Relaxed crystal structures

SrLa2Al2O7 (Cmcm), relaxed in r2SCAN:
{"group": "Cmcm", "cell": {"a": 5.336, "b": 20.101, "c": 5.34}, "sites": [["La", "4c", 0, 0.2512, 0.25], ["La", "4c", 0, 0.069, 0.25], ["Sr", "4c", 0, 0.4334, 0.25], ["Al", "4c", 0, 0.8445, 0.25], ["Al", "4c", 0, 0.6538, 0.25], ["O", "4c", 0, 0.7494, 0.25], ["O", "4c", 0, 0.9473, 0.25], ["O", "4c", 0, 0.5574, 0.25], ["O", "16h", 0.2539, 0.3442, 0.9985]]}

Ag2GaAlO4 (P2/m), relaxed in r2SCAN:
{"group": "P2/m", "cell": {"a": 5.087, "b": 2.93, "c": 6.395, "beta": 105.35}, "sites": [["Ga", "1a", 0, 0, 0], ["Al", "1e", 0.5, 0.5, 0], ["Ag", "1g", 0.5, 0, 0.5], ["Ag", "1f", 0, 0.5, 0.5], ["O", "2m", 0.3955, 0, 0.1583], ["O", "2n", 0.8765, 0.5, 0.159]]}

Sr5Al10Si14O48 (P1), relaxed in r2SCAN:
{"group": "P1", "cell": {"a": 7.183, "b": 7.695, "c": 19.872, "alpha": 100.07, "beta": 90.64, "gamma": 103.49}, "sites": [["Sr", "1a", 0, 0, 0], ["Sr", "1a", 0.096, 0.3338, 0.1888], ["Sr", "1a", 0.3111, 0.2827, 0.6804], ["Sr", "1a", 0.4218, 0.6646, 0.8555], ["Sr", "1a", 0.6625, 0.6322, 0.3526], ["Al", "1a", 0.0888, 0.2525, 0.8285], ["Al", "1a", 0.2238, 0.7141, 0.7068], ["Al", "1a", 0.3322, 0.3963, 0.0469], ["Al", "1a", 0.4447, 0.5733, 0.499], ["Al", "1a", 0.5347, 0.2502, 0.8296], ["Al", "1a", 0.5809, 0.0601, 0.3769], ["Al", "1a", 0.595, 0.2135, 0.2461], ["Al", "1a", 0.7915, 0.9237, 0.1565], ["Al", "1a", 0.8775, 0.3921, 0.0444], ["Al", "1a", 0.9838, 0.8477, 0.8312], ["Si", "1a", 0.0198, 0.0705, 0.3788], ["Si", "1a", 0.1346, 0.4709, 0.3752], ["Si", "1a", 0.2274, 0.7818, 0.2952], ["Si", "1a", 0.2319, 0.8619, 0.5786], ["Si", "1a", 0.237, 0.9212, 0.1639], ["Si", "1a", 0.3292, 0.1697, 0.4993], ["Si", "1a", 0.4793, 0.7915, 0.0385], ["Si", "1a", 0.5252, 0.1008, 0.9612], ["Si", "1a", 0.6432, 0.5277, 0.1706], ["Si", "1a", 0.6695, 0.7254, 0.7069], ["Si", "1a", 0.775, 0.1267, 0.7024], ["Si", "1a", 0.8739, 0.4321, 0.6245], ["Si", "1a", 0.8876, 0.5891, 0.4983], ["Si", "1a", 0.8894, 0.543, 0.913], ["O", "1a", 0.0222, 0.7742, 0.5396], ["O", "1a", 0.0315, 0.0733, 0.8709], ["O", "1a", 0.0398, 0.9677, 0.1409], ["O", "1a", 0.0528, 0.4533, 0.8759], ["O", "1a", 0.0703, 0.2543, 0.3437], ["O", "1a", 0.0901, 0.9065, 0.3302], ["O", "1a", 0.0891, 0.3289, 0.0624], ["O", "1a", 0.0867, 0.505, 0.6602], ["O", "1a", 0.1279, 0.1224, 0.4531], ["O", "1a", 0.1399, 0.5686, 0.3067], ["O", "1a", 0.1689, 0.7697, 0.7903], ["O", "1a", 0.204, 0.7623, 0.2122], ["O", "1a", 0.2236, 0.8872, 0.6606], ["O", "1a", 0.2871, 0.0721, 0.5665], ["O", "1a", 0.3269, 0.846, 0.0937], ["O", "1a", 0.3304, 0.3222, 0.8091], ["O", "1a", 0.3418, 0.5326, 0.4137], ["O", "1a", 0.3648, 0.1067, 0.2073], ["O", "1a", 0.3664, 0.1944, 0.9991], ["O", "1a", 0.3836, 0.3801, 0.5347], ["O", "1a", 0.3814, 0.751, 0.5488], ["O", "1a", 0.4168, 0.5793, 0.0065], ["O", "1a", 0.4329, 0.4534, 0.1309], ["O", "1a", 0.4417, 0.8485, 0.3278], ["O", "1a", 0.4414, 0.6458, 0.7143], ["O", "1a", 0.4616, 0.8851, 0.971], ["O", "1a", 0.4865, 0.096, 0.4556], ["O", "1a", 0.5151, 0.0809, 0.8792], ["O", "1a", 0.5999, 0.2374, 0.3341], ["O", "1a", 0.6057, 0.1862, 0.7466], ["O", "1a", 0.629, 0.4447, 0.2406], ["O", "1a", 0.6842, 0.6218, 0.4783], ["O", "1a", 0.6775, 0.4499, 0.877], ["O", "1a", 0.6943, 0.8706, 0.0714], ["O", "1a", 0.7005, 0.7443, 0.1969], ["O", "1a", 0.7175, 0.908, 0.6737], ["O", "1a", 0.7367, 0.1862, 0.9975], ["O", "1a", 0.735, 0.5616, 0.6564], ["O", "1a", 0.7636, 0.7661, 0.7832], ["O", "1a", 0.7746, 0.1306, 0.2031], ["O", "1a", 0.7955, 0.9891, 0.3832], ["O", "1a", 0.7865, 0.2254, 0.6352], ["O", "1a", 0.8085, 0.4582, 0.1266], ["O", "1a", 0.8761, 0.429, 0.5421], ["O", "1a", 0.9, 0.5561, 0.9949], ["O", "1a", 0.9375, 0.7543, 0.9052], ["O", "1a", 0.971, 0.535, 0.4223], ["O", "1a", 0.9821, 0.1904, 0.7434]]}

CaAl2As2O7 (R-3c), relaxed in r2SCAN:
{"group": "R-3c", "cell": {"a": 5.136, "c": 45.077}, "sites": [["Ca", "6b", 0, 0, 0], ["Al", "12c", 0, 0, 0.2124], ["As", "12c", 0, 0, 0.1151], ["O", "6a", 0, 0, 0.25], ["O", "36f", 0.0135, 0.3875, 0.0316]]}
